Relaxed surfaces of Ag2HgGeTe4 (I-42m)

Miller indices refer to the conventional cell with roughly a = 6.3 Å, c = 12.7 Å. A slab's termination, or an adsorbate's site, needn't be the most stable one. Unless it was free, the lattice is the bulk crystal's, which may come from another functional.

A (001) slab (4 Ag, 2 Ge, 2 Hg and 8 Te atoms), relaxed in r2SCAN+rVV10:
16
Lattice="6.3333 0 0 0 6.3333 0 0 0 27.0227" pbc="T T F"
Ag 0 3.167 8.536
Te 1.981 1.491 8.746
Te 4.352 4.842 8.746
Hg 0 0 10.257
Ge 3.167 3.167 10.391
Te 4.758 1.775 11.942
Te 1.575 4.558 11.942
Ag 3.167 0 13.226
Ag 0 3.167 13.796
Te 1.592 1.392 15.081
Te 4.742 4.942 15.081
Ge 0 0 16.632
Hg 3.167 3.167 16.766
Te 5.148 1.676 18.277
Te 1.185 4.658 18.277
Ag 3.167 0 18.486

A (001) slab (4 Ag, 2 Ge, 2 Hg and 8 Te atoms), relaxed in r2SCAN+rVV10 with the first 8 atoms held:
16
Lattice="6.3333 0 0 0 6.3333 0 0 0 25.4437" pbc="T T F"
Ge 0 0 10.356
Hg 3.167 3.167 10.356
Te 4.856 1.478 11.932
Te 1.478 4.856 11.932
Ag 3.167 0 13.511
Ag 0 3.167 13.511
Te 1.689 1.689 15.09
Te 4.644 4.644 15.09
Ag 3.167 0 7.409
Ag 0 3.167 7.409
Te 1.531 1.531 8.674
Te 4.802 4.802 8.674
Ge 3.167 3.167 16.678
Hg 0 0 16.88
Te 4.602 1.731 18.261
Te 1.731 4.602 18.261

A (105) slab (10 Ag, 5 Ge, 5 Hg and 20 Te atoms), relaxed in r2SCAN+rVV10 with the first 17 atoms held:
40
Lattice="6.3333 0 0 -3.1667 17.0448 0 0 0 27.6292" pbc="T T F"
Te -1.689 11.542 11.559
Ag 0 6.447 11.89
Te 4.856 1.548 12.143
Ge 3.167 13.499 12.476
Te 1.689 8.404 12.81
Ag 3.167 3.505 13.063
Te -1.689 15.455 13.394
Hg 0 10.557 13.649
Te 4.644 5.659 13.904
Ag 0 0.564 14.235
Te 1.689 12.71 14.488
Ge 3.167 7.615 14.822
Te 1.689 2.521 15.155
Ag 0 14.667 15.408
Te -1.689 9.572 15.739
Hg 0 4.674 15.994
Te 1.478 16.821 16.249
Te 5.353 3.282 8.053
Ag 3.323 1.704 8.392
Te 1.401 0.153 9.192
Te -1.13 7.445 9.506
Hg 3.765 5.165 9.67
Ge 0.127 2.234 10.155
Te 2.167 14.585 10.311
Ag 0.083 13.098 10.52
Te 1.514 4.274 11.074
Ag 3.782 8.89 11.186
Hg 0.042 16.374 11.269
Ag 2.939 11.521 16.707
Te 1.888 6.707 16.898
Ge 3.205 1.769 17.157
Ag 0.537 9.025 17.165
Te -1.596 13.611 17.401
Te 4.424 3.898 18.057
Hg 3.314 16.063 18.32
Ge 0.479 13.152 18.792
Ag 0.059 2.417 18.899
Te 1.461 10.841 18.927
Te 2.071 0.811 19.326
Te 1.571 14.834 20.247
